Relaxed structures from a DFT study of the etch step (*N)3SiF + HCl(g) → (*N)2SiClF + *NH (HCl breaking the Si-N back bond) on amorphous Si3N4 with 4.3 F and 4.3 NH per nm²

They can include metastable forms, forms that only their symmetry keeps from distorting, and reference structures, such as a clean host or a free molecule. Many lattices were held, and may come from another functional. Learned potentials proposed many of the starting structures, and made any amorphous part.

A slab (1 Cl, 5 F, 19 H, 41 N and 31 Si atoms), relaxed in r2SCAN+rVV10 with the first 39 atoms held:
97
Lattice="10.7284 0 0 0.5929 10.8538 0 0 0 22.5" pbc="T T F"
H 2.188 4.547 6
H 5.754 2.33 6.18
H 10.494 4.261 6.169
H 3.997 7.335 6.398
H 6.981 8.052 6.418
H 3.483 2.948 6.589
H 6.258 10.457 6.727
H 5.228 4.859 6.786
Si 1.007 4.577 6.898
H 1.956 8.568 7.009
H 10.335 1.802 7.179
N 3.734 6.919 7.282
Si 5.192 1.868 7.478
N 3.711 2.662 7.536
N 8.811 6.255 7.483
H 2.967 10.382 7.474
N 5.474 0.144 7.553
H 8.732 0.884 7.606
H 11.187 8.916 7.608
N 0.959 6.191 7.706
Si 7.428 7.49 7.714
N 8.138 0.096 7.828
Si 4.791 5.75 7.882
Si 2.231 7.385 7.867
N 10.335 8.554 8.019
N 1.193 3.546 8.275
Si 10.277 6.88 8.401
N 3.258 10.443 8.433
Si 10.619 2.415 8.501
N 6.178 6.616 8.522
Si 6.697 0.455 8.707
N 6.376 2.136 8.839
Si 2.889 3.427 8.774
Si 9.291 9.658 8.783
Si 8.696 4.95 8.914
N 7.897 8.588 8.904
N 9.094 3.269 8.985
N 3.942 4.813 9.137
N 2.371 7.853 9.543
Si 2.267 0.796 9.627
N 0.543 1.135 9.562
Si 3.479 9.268 9.647
Si 7.495 3.03 9.815
N 9.794 5.961 9.791
N 7.269 4.735 9.88
N 3.081 2.267 9.992
N 4.977 8.646 10.015
Si 6.642 8.913 10.035
Si 6.425 6.194 10.207
N 7.105 10.526 10.341
N 9.639 10.507 10.319
Si 3.917 5.102 10.823
Si 10.514 0.258 10.884
N 3.41 10.572 10.856
Si 1.944 7.066 11.097
N 7.064 7.57 11.058
N 5.01 6.29 11.224
N 2.283 5.342 11.258
N 7.79 2.45 11.418
Si 10.01 5.762 11.461
Si 8.415 10.336 11.529
Si 3.666 2.456 11.608
Si 4.696 7.931 11.617
N 0.96 9.698 11.635
N 4.618 3.82 11.651
N 11.089 7.07 11.739
N 10.493 4.116 11.82
N 4.784 1.285 12.132
N 3.031 7.979 12.13
N 10.457 1.371 12.241
Si 9.4 2.766 12.225
Si 1.426 4.25 12.324
Si 4.488 10.701 12.268
N 8.942 8.86 12.38
Si 6.471 1.761 12.511
N 2.197 2.701 12.535
N 8.704 6.023 12.535
Si 7.906 7.507 12.511
Si 10.621 8.576 12.453
H 4.973 4.094 12.562
N 5.302 9.231 12.584
Si 2.131 9.308 12.831
N 7.383 0.396 12.903
Si 1.212 1.452 13.171
H 8.638 5.416 13.343
N 2.932 10.838 13.341
H 5.531 9.17 13.58
F 6.302 2.84 13.659
F 8.981 3.061 13.73
F 1.416 4.928 13.767
F 7.012 7.536 13.827
H 7.81 10.731 13.76
N 0.876 8.779 13.878
H 3.359 10.846 14.318
H 0.966 8.105 14.627
F 0.823 1.739 14.668
Cl 5.248 10.852 15.106

A slab (1 Cl, 5 F, 19 H, 41 N and 31 Si atoms), relaxed in r2SCAN+rVV10 with the first 39 atoms held:
97
Lattice="10.7284 0 0 0.5929 10.8538 0 0 0 22.5" pbc="T T F"
H 2.188 4.547 6
H 5.754 2.33 6.18
H 10.494 4.261 6.169
H 3.997 7.335 6.398
H 6.981 8.052 6.418
H 3.483 2.948 6.589
H 6.258 10.457 6.727
H 5.228 4.859 6.786
Si 1.007 4.577 6.898
H 1.956 8.568 7.009
H 10.335 1.802 7.179
N 3.734 6.919 7.282
Si 5.192 1.868 7.478
N 3.711 2.662 7.536
N 8.811 6.255 7.483
H 2.967 10.382 7.474
N 5.474 0.144 7.553
H 8.732 0.884 7.606
H 11.187 8.916 7.608
N 0.959 6.191 7.706
Si 7.428 7.49 7.714
N 8.138 0.096 7.828
Si 4.791 5.75 7.882
Si 2.231 7.385 7.867
N 10.335 8.554 8.019
N 1.193 3.546 8.275
Si 10.277 6.88 8.401
N 3.258 10.443 8.433
Si 10.619 2.415 8.501
N 6.178 6.616 8.522
Si 6.697 0.455 8.707
N 6.376 2.136 8.839
Si 2.889 3.427 8.774
Si 9.291 9.658 8.783
Si 8.696 4.95 8.914
N 7.897 8.588 8.904
N 9.094 3.269 8.985
N 3.942 4.813 9.137
N 2.371 7.853 9.543
N 0.528 1.165 9.635
Si 3.491 9.256 9.634
Si 2.249 0.782 9.655
Si 7.462 3.045 9.773
N 9.785 5.974 9.784
N 7.27 4.737 9.857
N 3.043 2.272 10.032
N 4.989 8.606 9.972
Si 6.654 8.902 10.058
Si 6.446 6.19 10.196
N 7.108 10.533 10.34
N 9.668 10.488 10.354
Si 3.9 5.081 10.825
N 3.427 10.54 10.854
Si 10.48 0.351 11
N 7.145 7.529 11.025
Si 1.946 7.084 11.073
N 2.246 5.353 11.175
N 5.039 6.243 11.22
N 7.636 2.509 11.38
Si 10.005 5.869 11.452
Si 8.414 10.344 11.541
Si 4.693 7.885 11.567
Si 3.515 2.411 11.704
N 11.082 7.187 11.662
N 4.463 3.792 11.752
N 10.441 4.219 11.829
N 0.994 9.883 11.878
N 3.048 7.953 12.106
N 4.692 1.253 12.217
Si 9.198 2.959 12.156
Si 4.526 10.578 12.221
N 10.185 1.563 12.279
Si 1.386 4.323 12.29
N 8.957 8.911 12.449
N 5.526 9.161 12.406
Si 6.377 1.78 12.472
Si 7.915 7.554 12.523
Si 10.663 8.642 12.515
N 2.024 2.703 12.623
H 4.837 4.09 12.646
N 8.742 6.099 12.574
N 7.309 0.427 12.874
Si 2.224 9.266 12.981
Si 0.706 1.892 13.438
H 8.713 5.482 13.374
H 5.649 9.029 13.407
N 3.46 10.295 13.534
F 8.613 3.401 13.573
F 1.516 5.174 13.643
F 6.185 2.77 13.706
H 7.41 0.018 13.79
F 7.018 7.553 13.852
N 0.939 8.608 13.941
F 0.867 0.587 14.316
H 3.413 10.783 14.41
H 1.055 7.757 14.477
Cl 0.203 3.081 15.033

A slab (1 Cl, 5 F, 19 H, 41 N and 31 Si atoms), relaxed in r2SCAN+rVV10 with the first 39 atoms held:
97
Lattice="10.7284 0 0 0.5929 10.8538 0 0 0 22.5" pbc="T T F"
H 2.188 4.547 6
H 5.754 2.33 6.18
H 10.494 4.261 6.169
H 3.997 7.335 6.398
H 6.981 8.052 6.418
H 3.483 2.948 6.589
H 6.258 10.457 6.727
H 5.228 4.859 6.786
Si 1.007 4.577 6.898
H 1.956 8.568 7.009
H 10.335 1.802 7.179
N 3.734 6.919 7.282
Si 5.192 1.868 7.478
N 3.711 2.662 7.536
N 8.811 6.255 7.483
H 2.967 10.382 7.474
N 5.474 0.144 7.553
H 8.732 0.884 7.606
H 11.187 8.916 7.608
N 0.959 6.191 7.706
Si 7.428 7.49 7.714
N 8.138 0.096 7.828
Si 4.791 5.75 7.882
Si 2.231 7.385 7.867
N 10.335 8.554 8.019
N 1.193 3.546 8.275
Si 10.277 6.88 8.401
N 3.258 10.443 8.433
Si 10.619 2.415 8.501
N 6.178 6.616 8.522
Si 6.697 0.455 8.707
N 6.376 2.136 8.839
Si 2.889 3.427 8.774
Si 9.291 9.658 8.783
Si 8.696 4.95 8.914
N 7.897 8.588 8.904
N 9.094 3.269 8.985
N 3.942 4.813 9.137
N 2.371 7.853 9.543
Si 2.265 0.8 9.616
N 0.542 1.138 9.56
Si 3.481 9.262 9.637
Si 7.495 3.032 9.817
N 9.794 5.961 9.792
N 7.269 4.738 9.883
N 3.085 2.269 10.001
N 4.98 8.645 10.029
Si 6.641 8.917 10.037
Si 6.421 6.198 10.211
N 7.105 10.531 10.345
N 9.644 10.511 10.315
Si 3.923 5.098 10.827
N 3.414 10.565 10.814
Si 10.524 0.255 10.892
Si 1.953 7.071 11.11
N 7.058 7.578 11.067
N 5.007 6.294 11.235
N 2.294 5.341 11.278
N 7.787 2.447 11.42
Si 10.016 5.755 11.462
Si 8.425 10.329 11.52
Si 3.659 2.458 11.629
N 4.641 3.808 11.644
Si 4.69 7.944 11.636
N 0.963 9.683 11.624
N 11.095 7.059 11.746
N 10.495 4.111 11.827
N 3.028 7.996 12.145
N 4.751 1.27 12.206
Si 9.42 2.747 12.233
Si 4.392 10.705 12.246
N 10.479 1.36 12.252
Si 1.427 4.245 12.341
Si 10.634 8.571 12.446
N 8.952 8.858 12.376
Si 6.466 1.748 12.494
N 8.705 6.022 12.535
Si 7.917 7.51 12.508
N 2.206 2.708 12.562
H 4.986 4.092 12.556
N 5.275 9.27 12.611
N 7.379 0.384 12.894
Si 2.131 9.355 12.859
Si 1.263 1.405 13.202
H 8.635 5.408 13.337
N 2.94 10.842 13.323
H 5.523 9.151 13.589
F 6.304 2.784 13.689
F 8.978 3.047 13.733
F 1.403 4.936 13.78
F 7.023 7.559 13.831
H 7.941 10.746 13.776
N 0.862 8.792 13.882
H 0.958 8.115 14.628
F 0.811 1.762 14.673
H 3.348 0.026 14.907
Cl 4.993 10.815 15.702

A slab (1 Cl, 5 F, 19 H, 41 N and 31 Si atoms), relaxed in r2SCAN+rVV10 with the first 39 atoms held:
97
Lattice="10.7284 0 0 0.5929 10.8538 0 0 0 22.5" pbc="T T F"
H 2.188 4.547 6
H 5.754 2.33 6.18
H 10.494 4.261 6.169
H 3.997 7.335 6.398
H 6.981 8.052 6.418
H 3.483 2.948 6.589
H 6.258 10.457 6.727
H 5.228 4.859 6.786
Si 1.007 4.577 6.898
H 1.956 8.568 7.009
H 10.335 1.802 7.179
N 3.734 6.919 7.282
Si 5.192 1.868 7.478
N 3.711 2.662 7.536
N 8.811 6.255 7.483
H 2.967 10.382 7.474
N 5.474 0.144 7.553
H 8.732 0.884 7.606
H 11.187 8.916 7.608
N 0.959 6.191 7.706
Si 7.428 7.49 7.714
N 8.138 0.096 7.828
Si 4.791 5.75 7.882
Si 2.231 7.385 7.867
N 10.335 8.554 8.019
N 1.193 3.546 8.275
Si 10.277 6.88 8.401
N 3.258 10.443 8.433
Si 10.619 2.415 8.501
N 6.178 6.616 8.522
Si 6.697 0.455 8.707
N 6.376 2.136 8.839
Si 2.889 3.427 8.774
Si 9.291 9.658 8.783
Si 8.696 4.95 8.914
N 7.897 8.588 8.904
N 9.094 3.269 8.985
N 3.942 4.813 9.137
N 2.371 7.853 9.543
Si 2.268 0.8 9.618
N 0.544 1.14 9.561
Si 3.483 9.263 9.639
Si 7.494 3.034 9.816
N 9.795 5.96 9.793
N 7.269 4.74 9.883
N 3.087 2.27 10.003
N 4.98 8.645 10.035
Si 6.64 8.916 10.039
Si 6.419 6.2 10.211
N 7.105 10.532 10.347
N 9.644 10.515 10.312
Si 3.927 5.095 10.827
N 3.424 10.566 10.811
Si 10.526 0.255 10.891
Si 1.953 7.075 11.109
N 7.057 7.578 11.071
N 5.004 6.297 11.225
N 2.297 5.342 11.282
N 7.786 2.45 11.419
Si 10.013 5.756 11.462
Si 8.427 10.328 11.516
Si 3.663 2.458 11.632
N 4.648 3.806 11.648
Si 4.683 7.942 11.641
N 0.959 9.678 11.616
N 11.096 7.055 11.749
N 10.493 4.112 11.834
N 3.02 8 12.145
N 4.748 1.267 12.221
Si 9.42 2.741 12.234
N 10.481 1.359 12.253
Si 1.427 4.236 12.324
Si 4.374 10.706 12.268
Si 10.634 8.571 12.44
N 8.953 8.858 12.372
Si 6.465 1.75 12.49
N 8.704 6.023 12.538
Si 7.918 7.512 12.509
N 2.208 2.71 12.565
H 4.957 4.111 12.57
N 5.267 9.269 12.625
N 7.381 0.384 12.887
Si 2.126 9.365 12.86
Si 1.27 1.398 13.21
H 8.616 5.397 13.328
N 2.927 10.844 13.314
H 5.484 9.11 13.603
F 6.314 2.776 13.696
F 8.977 3.046 13.734
F 1.417 4.936 13.781
F 7.043 7.57 13.846
H 7.999 10.765 13.779
N 0.852 8.799 13.879
H 3.147 5.472 14.489
H 0.942 8.135 14.636
F 0.798 1.789 14.668
Cl 4.391 5.739 14.7

A slab (1 Cl, 5 F, 19 H, 41 N and 31 Si atoms), relaxed in r2SCAN+rVV10 with the first 39 atoms held:
97
Lattice="10.7284 0 0 0.5929 10.8538 0 0 0 22.5" pbc="T T F"
H 2.188 4.547 6
H 5.754 2.33 6.18
H 10.494 4.261 6.169
H 3.997 7.335 6.398
H 6.981 8.052 6.418
H 3.483 2.948 6.589
H 6.258 10.457 6.727
H 5.228 4.859 6.786
Si 1.007 4.577 6.898
H 1.956 8.568 7.009
H 10.335 1.802 7.179
N 3.734 6.919 7.282
Si 5.192 1.868 7.478
N 3.711 2.662 7.536
N 8.811 6.255 7.483
H 2.967 10.382 7.474
N 5.474 0.144 7.553
H 8.732 0.884 7.606
H 11.187 8.916 7.608
N 0.959 6.191 7.706
Si 7.428 7.49 7.714
N 8.138 0.096 7.828
Si 4.791 5.75 7.882
Si 2.231 7.385 7.867
N 10.335 8.554 8.019
N 1.193 3.546 8.275
Si 10.277 6.88 8.401
N 3.258 10.443 8.433
Si 10.619 2.415 8.501
N 6.178 6.616 8.522
Si 6.697 0.455 8.707
N 6.376 2.136 8.839
Si 2.889 3.427 8.774
Si 9.291 9.658 8.783
Si 8.696 4.95 8.914
N 7.897 8.588 8.904
N 9.094 3.269 8.985
N 3.942 4.813 9.137
N 2.371 7.853 9.543
Si 2.265 0.8 9.616
N 0.542 1.138 9.56
Si 3.48 9.262 9.637
Si 7.495 3.032 9.816
N 9.793 5.961 9.792
N 7.269 4.739 9.883
N 3.084 2.268 10.001
N 4.979 8.644 10.028
Si 6.64 8.917 10.037
Si 6.421 6.198 10.211
N 7.105 10.531 10.345
N 9.643 10.512 10.314
Si 3.922 5.098 10.827
N 3.415 10.566 10.814
Si 10.524 0.255 10.891
Si 1.953 7.071 11.11
N 7.056 7.579 11.069
N 5.008 6.293 11.236
N 2.294 5.341 11.278
N 7.787 2.446 11.418
Si 10.015 5.755 11.462
Si 8.425 10.33 11.52
Si 3.657 2.458 11.63
N 4.64 3.807 11.643
Si 4.691 7.943 11.636
N 0.962 9.683 11.622
N 11.095 7.059 11.745
N 10.494 4.111 11.828
N 3.028 7.996 12.144
N 4.75 1.27 12.209
Si 9.419 2.747 12.233
Si 4.392 10.704 12.247
N 10.478 1.36 12.251
Si 1.427 4.245 12.342
Si 10.634 8.571 12.444
N 8.952 8.859 12.376
Si 6.465 1.75 12.492
N 8.704 6.023 12.536
Si 7.916 7.511 12.509
N 2.205 2.707 12.562
H 4.986 4.091 12.554
N 5.276 9.271 12.612
N 7.379 0.386 12.894
Si 2.13 9.354 12.857
Si 1.262 1.404 13.202
H 8.632 5.407 13.336
N 2.938 10.841 13.322
H 5.516 9.151 13.592
F 6.303 2.795 13.68
F 8.976 3.047 13.732
F 1.403 4.935 13.781
F 7.023 7.563 13.833
H 7.938 10.745 13.775
N 0.862 8.79 13.881
H 0.959 8.105 14.619
F 0.809 1.761 14.673
H 3.893 10.804 14.912
Cl 4.909 10.664 15.747

A slab (1 Cl, 5 F, 19 H, 41 N and 31 Si atoms), relaxed in r2SCAN+rVV10 with the first 39 atoms held:
97
Lattice="10.7284 0 0 0.5929 10.8538 0 0 0 22.5" pbc="T T F"
H 2.188 4.547 6
H 5.754 2.33 6.18
H 10.494 4.26 6.169
H 3.997 7.335 6.398
H 6.981 8.052 6.418
H 3.483 2.948 6.589
H 6.258 10.457 6.727
H 5.228 4.858 6.786
Si 1.007 4.578 6.898
H 1.956 8.568 7.009
H 10.335 1.802 7.178
N 3.734 6.919 7.282
Si 5.192 1.868 7.478
N 3.711 2.662 7.536
N 8.811 6.255 7.483
H 2.967 10.382 7.474
N 5.474 0.144 7.553
H 8.732 0.884 7.606
H 11.187 8.916 7.608
N 0.959 6.191 7.706
Si 7.428 7.49 7.714
N 8.138 0.096 7.828
Si 4.791 5.75 7.882
Si 2.231 7.385 7.867
N 10.335 8.554 8.019
N 1.193 3.546 8.276
Si 10.277 6.88 8.401
N 3.258 10.443 8.433
Si 10.619 2.415 8.501
N 6.178 6.616 8.522
Si 6.696 0.455 8.708
N 6.376 2.136 8.84
Si 2.89 3.427 8.774
Si 9.291 9.658 8.783
Si 8.696 4.95 8.914
N 7.897 8.588 8.904
N 9.094 3.269 8.985
N 3.942 4.813 9.137
N 2.371 7.853 9.543
Si 2.257 0.789 9.641
N 0.539 1.159 9.591
Si 3.496 9.256 9.634
Si 7.464 3.054 9.802
N 9.805 5.964 9.793
N 7.267 4.751 9.857
N 3.064 2.273 10.008
N 4.999 8.636 10.019
Si 6.661 8.909 10.048
Si 6.435 6.204 10.205
N 9.668 10.44 10.302
N 7.122 10.529 10.348
Si 3.937 5.086 10.834
N 3.443 10.553 10.828
Si 10.494 0.295 10.9
Si 1.991 7.071 11.139
N 7.113 7.557 11.055
N 5.024 6.287 11.233
N 2.32 5.32 11.346
N 7.69 2.547 11.42
Si 10.07 5.781 11.455
Si 8.45 10.318 11.518
Si 3.699 2.441 11.6
N 4.691 3.788 11.606
Si 4.705 7.93 11.621
N 0.4 7.106 11.749
N 0.989 9.808 11.737
N 10.524 4.118 11.808
N 4.801 1.252 12.151
N 10.166 1.408 12.159
Si 9.314 2.87 12.191
N 3.056 8.031 12.152
Si 4.507 10.65 12.21
Si 1.445 4.162 12.389
N 8.99 8.868 12.416
Si 6.471 1.769 12.481
H 5.021 4.068 12.526
N 8.753 6.019 12.53
Si 7.96 7.506 12.505
Si 10.689 8.614 12.486
N 5.413 9.219 12.551
N 2.314 2.658 12.652
N 7.393 0.404 12.87
Si 2.203 9.433 12.915
H 10.123 0.95 13.064
H 8.737 5.447 13.366
N 3.238 10.732 13.442
H 5.552 9.082 13.548
F 6.278 2.744 13.725
F 8.908 3.173 13.705
F 1.371 4.835 13.838
F 7.076 7.526 13.84
H 8.001 10.79 13.765
N 0.936 8.807 13.923
Si 2.312 1.495 13.957
H 1.058 8.095 14.631
F 3.512 1.898 14.917
Cl 0.658 1.606 15.128
